Relaxed surfaces of Sn3Mg5Te2P6 (I-43m)

Miller indices refer to the conventional cell with roughly a = 11.9 Å. A slab's termination, or an adsorbate's site, needn't be the most stable one. Unless it was free, the lattice is the bulk crystal's, which may come from another functional.

A (110) slab (20 Mg, 24 P, 12 Sn and 8 Te atoms), relaxed in r2SCAN+rVV10 with the first 30 atoms held:
64
Lattice="10.3381 0 0 -3.446 9.7468 0 0 0 29.0952" pbc="T T F"
P 2.633 0.013 11.293
P -0.865 2.487 11.293
Mg 5.133 7.259 11.292
Sn 5.169 0 11.381
Sn -1.723 4.873 11.381
Mg 1.687 2.386 11.469
P 6.079 4.887 11.468
P 2.581 7.361 11.468
Mg 8.456 1.331 13.296
Mg -1.564 8.416 13.296
P 2.633 3.724 13.435
P 5.936 1.237 13.459
Sn 5.169 3.655 13.491
P -0.813 6.009 13.459
Sn 1.723 6.092 13.491
Te 6.032 8.53 13.494
Te 2.58 0 15.601
Mg 5.277 0 15.601
Te -0.86 2.433 15.601
Mg 1.882 2.661 15.601
P 6.027 4.772 15.601
Mg -1.759 4.975 15.601
Mg 5.01 7.086 15.601
P 2.49 7.273 15.601
P 5.936 1.237 17.743
Sn 5.169 3.655 17.711
P -0.813 6.009 17.743
Sn 1.723 6.092 17.711
Te 6.032 8.53 17.708
P 2.633 3.724 17.767
Te 6.009 4.741 6.847
Te 2.467 7.246 6.847
P 9.256 2.174 7.015
P -1.035 9.451 7.015
Mg 1.352 1.912 7.491
Mg 5.12 7.241 7.472
Mg 8.614 4.517 7.561
Mg 1.388 9.627 7.561
Sn 8.647 1.239 9.197
Te 2.603 3.682 9.209
Sn -1.714 8.566 9.197
P 6.09 1.164 9.342
Mg 5.371 3.618 9.313
P -0.932 6.129 9.342
Mg 1.621 6.27 9.313
P 6.072 8.587 9.362
Mg 8.467 1.336 17.835
Mg -1.563 8.428 17.835
P 2.643 0.125 19.831
P -0.763 2.534 19.831
P 6.057 4.854 19.784
Sn 8.591 4.887 19.811
P 2.557 7.328 19.784
Sn 1.744 9.728 19.811
Mg 1.82 2.574 19.938
Mg 5.129 7.253 19.953
Sn 8.466 0.921 21.327
Sn -1.954 8.288 21.327
Mg 5.177 3.248 21.508
Mg 1.337 5.964 21.508
P 6.081 0.928 21.996
P -1.152 6.042 21.996
P 6.047 8.552 22.076
Te 2.612 3.695 22.351

A (110) slab (20 Mg, 24 P, 12 Sn and 8 Te atoms), relaxed in r2SCAN+rVV10 with the first 32 atoms held:
64
Lattice="10.3381 0 0 -3.446 9.7468 0 0 0 29.3746" pbc="T T F"
Mg 5.133 0.102 11.469
Mg 1.564 2.212 11.469
P 9.382 2.4 11.469
Mg -1.615 4.873 11.469
Te 6.026 4.873 11.469
Te 2.586 7.306 11.469
Mg 5.328 7.535 11.469
P -0.865 9.646 11.469
P 6.079 1.136 13.611
Sn 8.615 1.218 13.579
Te 2.586 3.657 13.576
P -0.956 6.11 13.611
Sn -1.723 8.528 13.579
P 6.079 8.598 13.635
Mg 5.328 3.543 13.774
Mg 1.564 6.204 13.774
P 2.633 0.013 15.602
P -0.865 2.487 15.602
Mg 5.133 7.259 15.601
Sn 5.169 0 15.689
Sn -1.723 4.873 15.689
Mg 1.687 2.386 15.778
P 6.079 4.887 15.777
P 2.581 7.361 15.777
Mg 8.456 1.331 17.605
Mg -1.564 8.416 17.605
P 2.633 3.724 17.744
P 5.936 1.237 17.767
Sn 5.169 3.655 17.8
P -0.813 6.009 17.767
Sn 1.723 6.092 17.8
Te 6.032 8.53 17.803
P 6.077 4.905 6.919
P 2.599 7.364 6.919
P 9.23 2.367 7.242
P -0.845 9.491 7.242
Mg 1.371 1.94 7.566
Mg 5.027 7.109 7.567
Sn 8.292 4.65 7.765
Sn 1.62 9.368 7.765
Mg 5.325 3.678 9.018
Mg 1.692 6.247 9.018
Te 2.579 3.648 9.239
P 6.082 8.601 9.291
Sn 8.583 1.205 9.372
P 6.037 1.255 9.382
P -0.829 6.11 9.382
Sn -1.725 8.493 9.372
P 6.08 4.854 19.838
P 2.549 7.35 19.838
Te 9.47 2.374 19.945
Te -0.918 9.72 19.945
Mg 5.241 0.077 19.988
Mg 1.865 2.637 19.96
Mg -1.674 4.967 19.988
Mg 5.069 7.169 20.056
Sn 4.989 3.332 21.499
Sn 1.478 5.815 21.499
Mg 8.205 0.877 21.842
Mg -1.908 8.028 21.842
P 5.764 1.19 22.247
P 2.623 3.709 22.198
P -0.8 5.831 22.247
Te 5.783 8.179 22.547

A (211) slab (30 Mg, 36 P, 18 Sn and 12 Te atoms), relaxed in r2SCAN+rVV10 with the first 32 atoms held:
96
Lattice="10.3381 0 0 0 16.882 0 0 0 28.0588" pbc="T T F"
Mg 8.774 2.305 12.033
Mg 8.774 14.577 12.033
Te 6.032 2.107 12.148
Sn 8.615 6.331 12.146
Sn 8.615 10.551 12.146
Te 6.032 14.775 12.148
P 6.079 6.275 12.215
P 6.079 10.607 12.215
P 9.473 8.441 13.263
Mg 1.831 0 13.364
Te 9.472 0 13.364
Sn 1.723 4.221 13.364
P 9.526 4.308 13.378
P 9.526 12.574 13.378
Sn 1.723 12.662 13.364
Mg 1.687 8.441 13.466
P 2.633 6.299 14.5
P 2.633 10.583 14.5
P 2.49 2.142 14.601
Sn 5.169 6.331 14.582
Sn 5.169 10.551 14.582
P 2.49 14.74 14.601
Mg 5.01 2.305 14.695
Mg 5.01 14.577 14.695
Mg 8.456 8.441 15.576
Mg 8.579 4.132 15.75
Mg 8.579 12.75 15.75
Te 6.032 0 15.797
P 5.936 8.441 15.764
P 6.027 4.308 15.851
P 6.027 12.574 15.851
Mg 8.774 0 16.025
Te 2.208 4.989 7.117
Te 2.208 11.893 7.117
P 2.506 2.495 7.394
P 2.506 14.387 7.394
Mg 4.731 5.928 7.702
Mg 4.731 10.954 7.702
P 6.102 0 7.887
Sn 8.742 4.232 8.073
Te 5.808 8.441 8.112
Sn 8.742 12.65 8.073
Sn 4.837 2.108 8.397
Sn 4.837 14.775 8.397
P 6.161 4.171 8.59
P 6.161 12.711 8.59
Mg 8.445 0 8.96
Mg 8.441 8.441 8.984
P 9.406 2.2 9.606
P 9.406 14.682 9.606
P 9.27 6.236 9.708
P 9.27 10.646 9.708
Sn 1.559 2.134 9.77
Mg 1.43 6.028 9.779
Mg 1.43 10.854 9.779
Sn 1.559 14.748 9.77
Mg 5.063 0 10.678
Te 2.538 8.441 10.68
P 2.525 0 10.77
Mg 5.128 4.325 10.94
Mg 5.128 12.557 10.94
P 2.548 4.132 10.995
P 2.548 12.75 10.995
Mg 5.285 8.441 11.121
Sn 1.7 2.094 16.942
Mg 1.869 6.184 16.914
Mg 1.869 10.698 16.914
Sn 1.7 14.788 16.942
P 9.523 2.151 17.251
Te 9.38 6.34 17.275
Te 9.38 10.542 17.275
P 9.523 14.731 17.251
P 2.36 0 18.205
P 2.465 4.109 18.21
P 2.465 12.773 18.21
Sn 5.047 4.252 18.3
Mg 5.282 8.441 18.255
Sn 5.047 12.63 18.3
Mg 4.944 0 18.361
Te 2.485 8.441 18.404
Mg 10.192 0 18.845
Mg 0.002 3.998 19.006
Mg 0.002 12.884 19.006
Mg 10.16 8.441 19.082
P 5.664 6.305 19.479
P 5.664 10.577 19.479
P 5.449 2.149 19.586
P 5.449 14.733 19.586
Sn 7.806 2.122 20.205
Sn 7.806 14.76 20.205
Mg 7.812 6.016 20.676
Mg 7.812 10.866 20.676
P 8.888 0 20.976
P 9.119 3.949 21.125
P 9.119 12.933 21.125
Te 8.936 8.441 21.454

A (321) slab (40 Mg, 48 P, 24 Sn and 16 Te atoms), relaxed in r2SCAN+rVV10 with the first 72 atoms held:
128
Lattice="10.3381 0 0 -3.446 25.7877 0 0 0 30.2772" pbc="T T F"
Mg 1.564 24.449 11.729
Sn 8.615 11.512 11.949
Sn 5.169 17.959 11.949
P -0.956 24.413 11.913
Mg 1.564 4.853 12.023
P 9.382 5.03 11.962
P 6.079 11.596 11.979
P 2.633 18.001 12.028
P 6.027 15.676 12.648
Mg 5.328 21.934 12.6
Mg 5.133 2.859 12.714
Te 2.586 22.107 12.75
P 2.581 2.667 12.78
P -0.956 9.238 12.771
Mg -1.759 15.638 12.847
Mg 1.564 9.38 12.894
Te 6.032 0.457 13.546
Mg 8.774 0.673 13.471
Te 2.586 6.908 13.541
P -0.813 13.338 13.457
Sn 1.723 13.354 13.545
P 6.079 19.713 13.541
Sn -1.723 19.801 13.545
Mg 5.328 6.865 13.765
Sn 8.615 4.605 14.342
Mg 5.133 10.975 14.276
P -0.813 17.546 14.267
Sn 1.723 17.499 14.342
Mg -1.615 23.946 14.342
Te 6.026 23.946 14.342
P 6.079 4.537 14.4
P 2.581 11.128 14.409
Mg 5.01 15.239 14.919
Sn 1.723 2.302 15.14
Sn 8.615 8.749 15.14
P 2.49 15.203 15.103
P 9.526 2.386 15.17
P 6.079 8.791 15.218
Mg 1.564 21.431 15.213
P -0.956 21.608 15.152
P 9.473 6.466 15.838
Mg -1.564 12.724 15.79
Te 6.032 12.897 15.94
Mg 5.133 19.437 15.904
P 2.49 0.028 15.962
Mg 1.687 6.428 16.038
P 2.581 19.245 15.971
Mg 5.01 0.17 16.085
P 2.633 4.128 16.648
Sn 5.169 4.144 16.735
P -0.813 10.503 16.732
Sn 1.723 10.591 16.735
Te 6.032 17.035 16.736
Mg -1.564 17.251 16.662
Te 2.586 23.486 16.731
Mg 5.328 23.443 16.956
Mg 8.579 1.765 17.466
P 2.633 8.336 17.458
Sn 5.169 8.289 17.533
Te -0.866 14.736 17.533
Mg 1.831 14.736 17.533
Sn -1.723 21.183 17.533
P 6.027 1.919 17.599
P 6.079 21.115 17.59
Mg 8.456 6.029 18.11
P 5.936 5.993 18.294
P 2.49 12.398 18.342
Sn 1.723 18.88 18.33
Sn -1.723 25.327 18.33
Mg 5.01 12.221 18.404
P -0.813 18.964 18.36
P 6.079 25.369 18.409
Te 6.308 25.386 6.76
Mg -1.61 25.228 7.829
P -0.831 22.781 8.02
P 2.612 20.577 8.618
Sn 1.536 22.807 8.71
P 2.655 1.603 8.923
Mg 5.267 24.945 9.16
Sn 4.958 20.664 9.389
P 2.702 24.847 9.426
Sn 5.085 1.37 9.482
P 5.774 18.335 9.509
Mg -2.081 18.395 10.043
Te -0.919 15.958 10.126
P 5.942 3.78 10.325
P 6.055 22.693 10.252
Sn -1.733 22.542 10.364
Sn 8.266 3.105 10.844
Te 5.779 6.586 10.921
P 9.443 0.931 10.992
Mg 1.673 15.92 10.951
Sn 1.711 0.936 11.144
P 2.542 13.533 11.142
Mg 1.667 20.141 11.064
P -0.899 20.304 11.185
Mg 8.243 7.29 11.651
Sn 4.927 13.688 11.742
Mg 8.301 9.774 18.84
Mg 1.905 3.579 19.127
P -0.868 23.029 19.079
Te 9.457 3.691 19.221
P 5.881 9.981 19.211
Mg 4.736 17.333 19.224
Mg 1.699 22.916 19.291
P 2.298 16.769 19.501
Mg 1.683 7.543 19.653
Sn 5.224 1.208 19.827
P 2.67 1.254 19.897
P 2.716 20.668 19.886
Sn 5.303 20.678 19.992
Te -0.962 7.721 20.17
Mg 5.151 4.817 20.52
Mg -1.951 18.857 20.653
P 2.75 24.782 20.65
Sn 5.339 24.783 20.788
P 5.968 18.519 20.988
Te 2.607 5.435 21.081
Mg 1.824 18.747 21.301
Mg 8.274 2.395 21.388
P 6.189 22.51 21.495
Mg -1.453 22.485 21.627
P 5.803 2.673 21.764
Mg 1.531 0.437 22.062
P 9.459 0.591 22.543
Te -0.356 19.938 22.546
Mg 5.235 0.185 22.662
Te -0.378 24.483 23.445

A (110) slab (40 Mg, 48 P, 24 Sn and 16 Te atoms), relaxed in r2SCAN+rVV10:
128
Lattice="10.3381 0 0 -3.446 19.4937 0 0 0 31.202" pbc="T T F"
Te -1.161 12.044 6.828
Te 2.43 14.621 6.797
P 5.694 17.178 7.03
P 5.785 8.838 7.646
Mg 1.503 12.204 7.6
Mg 4.981 14.823 7.564
Mg 8.199 9.683 7.735
Mg -2.438 16.68 7.717
Te 6.131 6.585 8.912
Sn 1.929 8.274 8.937
P 9.546 1.179 9.086
P 2.689 18.581 9.09
P 2.237 3.818 9.22
Mg 2.119 16.082 9.187
Sn 5.201 18.245 9.241
Mg -1.853 13.078 9.32
P 5.954 13.19 9.272
Te -0.643 15.63 9.319
P -0.621 8.712 9.436
Sn 5.126 10.696 9.404
P 2.613 10.778 9.36
Sn 1.491 1.516 9.834
Mg 4.664 3.992 9.753
Mg 8.76 6.521 9.852
Mg 8.602 2.481 11.134
Sn 5.299 0.019 11.244
P 6.021 2.522 11.336
P 2.675 7.285 11.29
Mg 1.753 12.246 11.274
Sn 5.224 14.542 11.343
P 2.68 14.673 11.333
P 6.094 16.942 11.267
P -0.721 19.42 11.275
Mg -1.717 17.03 11.44
P -0.775 4.848 11.505
Sn 1.78 4.964 11.458
Mg 5.183 7.393 11.515
Sn -1.677 9.749 11.479
P 6.11 9.735 11.529
P -0.825 12.135 11.46
Mg 5.082 18.125 13.249
Mg 1.919 1.264 13.328
Mg 1.679 8.445 13.27
Te 9.487 1.231 13.393
P 6.141 6.005 13.426
Mg 5.337 11.146 13.424
P -0.732 15.787 13.424
Sn 1.812 15.885 13.418
P 2.56 18.325 13.402
Sn 5.225 3.645 13.501
P 2.683 3.676 13.47
Sn 8.676 6.082 13.542
P -0.847 8.48 13.514
Te 2.602 11.033 13.528
Sn -1.673 13.426 13.469
P 6.131 13.533 13.484
P 6.018 2.444 15.601
Mg 8.543 2.591 15.601
Mg 1.775 4.759 15.601
P -0.791 4.909 15.601
Mg 5.352 7.088 15.601
Te 2.63 7.315 15.601
Te 6.122 9.71 15.601
Mg -1.519 9.769 15.601
P -0.919 12.261 15.601
Mg 1.587 12.516 15.601
Mg 5.185 14.613 15.601
P 2.64 14.817 15.601
Mg -1.504 16.796 15.601
Te 6.105 17.148 15.601
Te -0.792 19.453 15.601
Mg 1.915 19.464 15.601
Sn 5.225 3.645 17.701
P 2.683 3.676 17.732
Sn 8.676 6.082 17.66
P -0.847 8.48 17.688
Te 2.602 11.033 17.674
Sn -1.673 13.426 17.733
P 6.131 13.533 17.718
Te 9.487 1.231 17.809
P 6.141 6.005 17.776
Mg 5.337 11.146 17.778
P -0.732 15.787 17.778
Sn 1.812 15.885 17.784
P 2.56 18.325 17.8
Mg 1.919 1.264 17.874
Mg 1.679 8.445 17.932
Mg 5.082 18.125 17.953
P -0.775 4.848 19.697
Sn 1.78 4.964 19.744
Mg 5.183 7.393 19.687
Sn -1.677 9.749 19.723
P 6.11 9.735 19.673
P -0.825 12.135 19.742
Mg -1.717 17.03 19.762
P 6.021 2.522 19.866
P 2.675 7.285 19.912
Mg 1.753 12.246 19.928
Sn 5.224 14.542 19.859
P 2.68 14.673 19.869
P 6.094 16.942 19.935
P -0.721 19.42 19.927
Sn 5.299 0.019 19.958
Mg 8.602 2.481 20.068
Sn 1.491 1.516 21.368
Mg 4.664 3.992 21.449
Mg 8.76 6.521 21.35
P -0.621 8.712 21.766
Sn 5.126 10.696 21.798
P 2.613 10.778 21.842
Mg -1.853 13.078 21.882
P 5.954 13.19 21.93
Te -0.643 15.63 21.883
P 2.237 3.818 21.982
Mg 2.119 16.082 22.015
Sn 5.201 18.245 21.961
P 9.546 1.179 22.116
P 2.689 18.581 22.112
Te 6.131 6.585 22.29
Sn 1.929 8.274 22.265
Mg 8.199 9.683 23.467
Mg -2.438 16.68 23.485
P 5.785 8.838 23.556
Mg 1.503 12.204 23.602
Mg 4.981 14.823 23.638
P 5.694 17.178 24.172
Te -1.161 12.044 24.374
Te 2.43 14.621 24.405
